Relaxed structures: Ge/Ge0.9375Sn0.0625 on Si0.75Ge0.25(110)

Each layer is strained to the substrate's lattice, and an alloy is one quasirandom cell.

Bulk Ge0.9375Sn0.0625, strained in its (110) plane (30 Ge and 2 Sn atoms), relaxed in r2SCAN+rVV10:
32
Lattice="7.7584 0 0 0 10.972 0 0 0 8.2543" pbc="T T T"
Ge 0.005 0.026 1.033
Ge 3.875 0.05 1.048
Ge 1.956 4.055 1.048
Ge 5.799 4.067 1.047
Ge 3.857 5.488 1.03
Ge 1.955 9.598 1.043
Ge 0.015 5.41 1.123
Ge 5.804 9.606 1.054
Ge 5.817 8.176 3
Ge 0.015 1.37 3.084
Ge 3.866 1.361 3.086
Ge 5.801 2.744 3.094
Ge 1.958 2.765 3.084
Ge 0.021 6.813 3.073
Ge 3.862 6.807 3.077
Ge 1.946 8.257 3.093
Ge 1.955 4.073 5.141
Ge 5.801 4.068 5.141
Ge 7.755 5.442 5.06
Ge 1.96 9.61 5.141
Sn 5.809 9.572 5.148
Ge 0.081 0.1 5.159
Ge 3.807 0.125 5.152
Ge 3.88 5.515 5.159
Ge 0.015 1.368 7.236
Ge 3.866 1.376 7.239
Ge 1.938 2.791 7.233
Ge 5.822 2.77 7.221
Sn 0.017 6.794 7.235
Ge 3.852 6.817 7.24
Ge 2.017 8.339 7.216
Ge 5.73 8.255 7.329

A superlattice of the two layers (124 Ge and 4 Sn atoms), relaxed in r2SCAN:
128
Lattice="7.7584 0 0 0 10.972 0 0 0 32.7378" pbc="T T T"
Ge 0.002 0.029 0.981
Ge 3.875 0.071 1.018
Ge 5.797 4.069 1.009
Ge 3.864 5.498 1.009
Ge 1.958 9.611 1.001
Ge 1.957 4.057 1.06
Ge 0.007 5.417 1.145
Ge 5.798 9.619 1.06
Ge 7.752 1.342 3.037
Ge 3.88 6.84 3.039
Ge 1.941 8.251 3.029
Ge 3.883 1.338 3.085
Ge 1.947 2.729 3.082
Ge 5.808 2.75 3.052
Ge 7.755 6.844 3.09
Ge 5.815 8.256 3.07
Ge 7.755 0.012 5.076
Ge 1.936 4.096 5.088
Ge 5.821 4.097 5.078
Ge 0 5.51 5.112
Ge 3.878 5.504 5.075
Ge 1.934 9.571 5.077
Ge 5.822 9.569 5.106
Ge 3.88 10.966 5.101
Ge 0 1.35 7.108
Ge 3.878 1.348 7.118
Ge 1.94 2.758 7.116
Ge 5.818 2.759 7.11
Ge 0.001 6.832 7.139
Ge 3.877 6.832 7.113
Ge 1.937 8.242 7.115
Ge 5.82 8.236 7.129
Ge 0 0.016 9.143
Ge 3.879 0.016 9.149
Ge 1.941 4.088 9.147
Ge 5.817 4.089 9.146
Ge 3.877 5.498 9.144
Ge 1.94 9.579 9.146
Ge 5.818 9.579 9.147
Ge 0.001 5.493 9.157
Ge 0 1.349 11.177
Ge 3.879 1.348 11.178
Ge 1.941 2.756 11.175
Ge 5.817 2.756 11.179
Ge 0.001 6.832 11.177
Ge 3.878 6.831 11.177
Ge 1.94 8.244 11.179
Ge 5.819 8.238 11.167
Ge 3.881 0.013 13.206
Ge 7.756 0.014 13.21
Ge 1.941 4.086 13.206
Ge 5.818 4.087 13.214
Ge 0.001 5.494 13.2
Ge 3.879 5.498 13.212
Ge 1.94 9.58 13.212
Ge 5.819 9.578 13.185
Ge 3.885 1.338 15.241
Ge 1.941 2.735 15.225
Ge 3.882 6.841 15.241
Ge 7.756 6.84 15.213
Ge 1.938 8.245 15.244
Ge 5.821 8.251 15.207
Ge 7.754 1.338 15.251
Ge 5.819 2.756 15.252
Ge 1.938 4.088 17.233
Ge 0.012 5.497 17.224
Ge 5.823 9.572 17.237
Ge 0.002 0.016 17.298
Ge 3.878 0 17.27
Ge 5.823 4.099 17.281
Ge 3.869 5.492 17.263
Ge 1.936 9.57 17.287
Ge 5.818 8.164 19.2
Ge 0.019 1.382 19.32
Ge 3.863 1.374 19.272
Ge 1.951 2.793 19.278
Ge 5.81 2.757 19.312
Ge 0.026 6.809 19.254
Ge 3.859 6.803 19.309
Ge 1.945 8.255 19.338
Ge 7.755 5.434 21.244
Ge 3.81 0.147 21.35
Sn 5.806 9.578 21.342
Ge 0.081 0.106 21.385
Ge 1.959 4.073 21.353
Ge 5.799 4.066 21.362
Ge 3.881 5.516 21.386
Ge 1.966 9.625 21.366
Ge 3.868 1.382 23.446
Ge 1.937 2.794 23.446
Ge 5.824 2.776 23.442
Sn 0.017 6.798 23.422
Ge 2.017 8.345 23.432
Ge 0.014 1.373 23.456
Ge 3.853 6.825 23.456
Ge 5.732 8.265 23.532
Ge 0.005 0.031 25.502
Ge 3.875 0.054 25.507
Ge 1.956 4.06 25.514
Ge 5.801 4.08 25.513
Ge 3.857 5.496 25.498
Ge 1.954 9.602 25.509
Ge 5.805 9.61 25.519
Ge 0.019 5.423 25.579
Ge 0.012 1.375 27.547
Ge 3.869 1.364 27.546
Ge 0.02 6.823 27.537
Ge 3.863 6.816 27.541
Ge 5.816 8.188 27.475
Ge 1.958 2.768 27.552
Ge 5.802 2.752 27.554
Ge 1.947 8.264 27.556
Ge 7.755 5.452 29.529
Ge 0.081 0.104 29.62
Ge 3.81 0.13 29.616
Ge 1.954 4.084 29.606
Ge 5.802 4.076 29.597
Ge 3.881 5.522 29.617
Ge 1.961 9.616 29.6
Sn 5.81 9.569 29.641
Ge 0.018 1.383 31.684
Ge 3.86 1.394 31.695
Ge 1.935 2.817 31.705
Ge 5.822 2.778 31.671
Sn 0.022 6.788 31.723
Ge 3.847 6.815 31.698
Ge 2.017 8.343 31.67
Ge 5.729 8.246 31.828
